Relaxed point defects in Ba2WO5 (Pnma)

Each is one defect in a periodic cell, named by the atoms that it adds and removes. Nearby atoms may have rearranged, and its site needn't be the most stable one. Unless it was free, the lattice is the bulk crystal's, which may come from another functional.

W in place of one Ba atom (Ba31O80W17, charge +3, atomic moments summing to 0.9 μB), loosely relaxed in r2SCAN:
128
Lattice="-7.4207 -11.4725 0 7.4207 -11.4725 0 -7.4207 0 11.5354" pbc="T T T"
O 0.012 -14.402 0.026
O 0.009 -5.655 0.024
O -0.112 -17.385 0.268
O -0.114 -2.645 0.277
W 1.311 -18.83 0.765
W 1.333 -12.911 0.765
W -6.108 -12.722 0.767
W 1.339 -7.174 0.766
Ba -2.344 -12.888 0.933
Ba -2.336 -7.197 0.935
O -2.148 -15.733 0.998
O -4.695 -11.564 0.978
O -2.008 -10.034 0.994
O -4.703 -8.512 0.979
O -2.147 -4.339 0.994
Ba -2.39 -18.608 1.118
Ba 5.015 -12.948 1.114
O 2.395 -14.307 1.343
O 2.413 -11.543 1.324
O 2.414 -8.538 1.328
O 2.397 -5.773 1.342
O -1.517 -21.517 1.536
O 2.017 -17.478 1.791
O -5.379 -14.081 1.767
O 0.436 -19.795 2.279
O 0.205 -12.913 2.256
O -6.983 -11.765 2.274
O 0.203 -7.154 2.251
Ba 0.106 -15.675 2.478
Ba 0.113 -10.041 2.479
Ba 0.109 -4.395 2.473
Ba -3.885 -10.043 3.041
W -7.761 -10.04 3.05
Ba -3.621 -15.731 3.268
Ba 3.69 -10.044 3.301
Ba -3.622 -4.35 3.267
O -3.644 -18.684 3.514
O -3.546 -12.877 3.493
O 3.773 -12.877 3.516
O -3.537 -7.21 3.486
O -1.401 -20.133 4.169
O -1.298 -17.392 4.208
O -8.825 -11.423 4.169
O -1.3 -2.691 4.207
O -6.378 -10.045 4.342
O -1.326 -11.562 4.36
O -1.317 -8.515 4.364
O -1.373 -14.311 4.456
O -1.372 -5.768 4.455
Ba -6.157 -12.885 4.694
Ba -6.151 -7.195 4.687
O -5.777 -15.836 4.773
Ba 1.287 -12.892 4.842
Ba 1.289 -7.187 4.836
O -5.777 -4.246 4.774
W -2.464 -18.625 4.949
W -2.413 -12.894 4.95
O 1.533 -10.045 4.878
W -2.411 -7.184 4.948
W -2.466 -1.457 4.95
O -3.804 -11.378 5.648
O -3.804 -8.715 5.64
O -3.714 -20.09 5.732
O -3.563 -17.238 5.722
O 3.709 -11.472 5.734
O -3.563 -2.851 5.723
O -3.784 -14.309 5.757
O -3.786 -5.782 5.751
W -5.06 -15.699 6.548
W -5.061 -4.381 6.548
W -4.946 -21.512 6.594
O -8.971 -12.817 6.646
W -4.853 -10.041 6.629
Ba -1.131 -10.039 6.553
O -8.974 -7.273 6.646
Ba -8.723 -15.76 6.721
Ba -1.302 -15.788 6.723
Ba -8.61 -10.044 6.656
O -1.723 -12.811 6.764
O -1.725 -7.271 6.764
O -6.052 -11.389 7.005
O -6.051 -8.692 7.003
O -6.02 -17.168 7.103
O -6.165 -5.676 7.15
O -6.019 -2.914 7.107
O -6.164 -14.404 7.15
O -5.986 -20.141 7.269
O 1.433 -11.41 7.273
O -3.854 -15.769 7.972
O -11.129 -10.043 7.975
O -3.851 -4.321 7.97
O -3.842 -10.039 8.109
Ba -3.801 -18.613 8.229
Ba -11.223 -12.944 8.232
Ba -3.835 -12.955 8.316
Ba -3.835 -7.126 8.318
Ba -7.546 -18.622 9.044
Ba -7.553 -7.208 9.05
Ba -7.559 -12.885 9.054
Ba -0.136 -12.921 9.058
O -0.566 -10.012 9.126
O -7.526 -10.038 9.295
O -7.482 -15.942 9.404
O -7.482 -4.118 9.408
O -9.719 -14.439 10.095
O -9.717 -5.651 10.082
O -9.782 -17.181 10.193
O -2.368 -14.38 10.194
O -9.768 -11.419 10.153
O -9.765 -8.66 10.154
Ba -12.35 -10.042 10.403
O -5.374 -12.953 10.5
O -5.376 -7.115 10.501
O -5.349 -18.465 10.581
Ba -4.978 -15.79 10.636
O -12.774 -13.075 10.573
O -2.468 -11.375 10.585
Ba -5.009 -10.044 10.625
O -2.502 -8.727 10.619
Ba -4.971 -4.283 10.64
W -8.712 -10.043 10.743
W -8.72 -15.804 10.79
W -1.229 -10.039 10.798
W -8.727 -4.292 10.783
O -7.297 -22.875 11.301
O -7.327 -20.097 11.31
O -7.402 -11.501 11.532
O -7.398 -8.565 11.531

One interstitial K atom (Ba32KO80W16, charge +1), loosely relaxed in r2SCAN:
129
Lattice="-7.4207 -11.4725 0 7.4207 -11.4725 0 -7.4207 0 11.5354" pbc="T T T"
O -0.025 -17.22 0.075
O 0.106 -11.517 0.062
O -0.064 -8.619 0.06
O 0.055 -14.283 0.184
Ba -3.187 -12.791 0.366
W 1.336 -18.695 0.747
W 1.515 -12.863 0.696
W -6.357 -12.921 0.785
W 1.317 -7.17 0.771
Ba 4.974 -12.948 0.934
Ba -2.405 -18.635 1.004
O 2.752 -11.519 0.977
O -2.089 -10.274 0.983
O 5.381 -9.984 1.022
Ba -2.422 -7.195 0.995
O -2.058 -4.352 1.013
O -2.045 -15.637 1.078
O 2.558 -14.308 1.198
O 2.405 -17.306 1.324
O -4.977 -8.58 1.281
O 2.36 -8.562 1.342
O 2.41 -5.802 1.314
O -5.214 -14.28 1.351
O -5.256 -11.524 1.367
O 0.24 -18.694 2.278
K -1.234 -13.253 2.311
O -7.407 -12.928 2.29
O 0.186 -7.141 2.257
Ba 0.268 -15.974 2.494
O 0.979 -12.589 2.47
Ba -7.295 -10.015 2.509
Ba 0.153 -10.004 2.489
Ba 0.127 -4.354 2.505
Ba -3.583 -15.777 3.295
Ba -3.57 -10.094 3.28
Ba 3.81 -10.115 3.26
Ba -3.558 -4.281 3.301
O -3.567 -18.668 3.514
O -3.509 -12.939 3.499
O 3.903 -12.924 3.543
O -3.552 -7.163 3.515
O -1.351 -20.055 4.418
O -1.345 -17.3 4.383
O -1.342 -11.592 4.411
O -1.348 -8.562 4.392
O -1.332 -5.802 4.437
O -1.334 -14.322 4.538
O -8.733 -11.537 4.456
O -1.316 -2.835 4.46
O -5.781 -15.779 4.746
Ba -6.136 -12.923 4.798
O -5.77 -10.056 4.75
O 1.624 -10.025 4.786
Ba -6.111 -7.205 4.846
Ba 1.287 -7.184 4.821
O -5.774 -4.331 4.785
W -2.415 -18.676 4.981
Ba 1.333 -12.922 4.978
W -2.411 -7.183 4.992
W -2.379 -1.445 5.012
W -2.464 -12.926 5.086
O -3.731 -8.612 5.748
O -3.722 -20.076 5.77
O -3.735 -17.213 5.758
O -3.732 -14.318 5.785
O -11.138 -11.478 5.789
O -3.713 -11.501 5.758
O -3.712 -5.764 5.781
O -3.714 -2.891 5.8
W -5.051 -15.807 6.543
W -5.028 -10.041 6.542
W -5.015 -21.491 6.559
W -5.007 -4.344 6.569
Ba -1.298 -15.824 6.733
Ba -1.269 -10.04 6.71
O -1.647 -18.647 6.772
Ba -8.728 -15.779 6.77
O -9.061 -12.919 6.807
O -1.634 -12.885 6.833
Ba -8.738 -10.064 6.771
O -1.643 -7.206 6.784
O -6.13 -17.163 7.133
O -6.116 -14.42 7.1
O -6.083 -11.426 7.117
O -6.097 -8.68 7.144
O -6.083 -5.72 7.15
O -6.089 -20.123 7.155
O 1.345 -11.389 7.196
O -6.076 -2.986 7.204
O -3.884 -15.789 7.993
O -11.279 -9.998 8.024
O -3.839 -10.046 7.971
O -3.853 -4.363 8.037
Ba -3.862 -18.645 8.236
Ba -11.292 -12.919 8.189
Ba -3.848 -7.181 8.246
Ba -3.865 -12.929 8.251
Ba -0.165 -12.926 9.046
Ba -7.604 -18.613 9.076
Ba -7.542 -12.918 9.071
Ba -7.588 -7.193 9.05
O -7.518 -10.027 9.332
O -0.215 -10.017 9.3
O -7.615 -4.334 9.297
O -7.517 -15.736 9.401
O -9.701 -11.396 9.993
O -9.743 -14.407 10.107
O -2.418 -14.455 10.167
O -2.445 -11.379 10.168
O -9.808 -8.693 10.23
O -2.417 -8.615 10.203
O -9.836 -5.741 10.182
O -9.791 -17.105 10.273
O -5.306 -12.971 10.392
O -5.379 -18.639 10.482
Ba -5.004 -15.801 10.548
O -12.784 -12.896 10.512
Ba -12.568 -10.02 10.48
Ba -5.017 -9.998 10.471
O -5.391 -7.193 10.503
Ba -5.096 -4.331 10.528
W -8.704 -15.742 10.84
W -8.704 -10.043 10.77
W -1.387 -10.022 10.757
W -8.785 -4.361 10.751
O -7.397 -20.085 11.531
O -0.105 -11.53 11.498
O -7.42 -5.738 11.527
O -7.497 -2.84 11.5
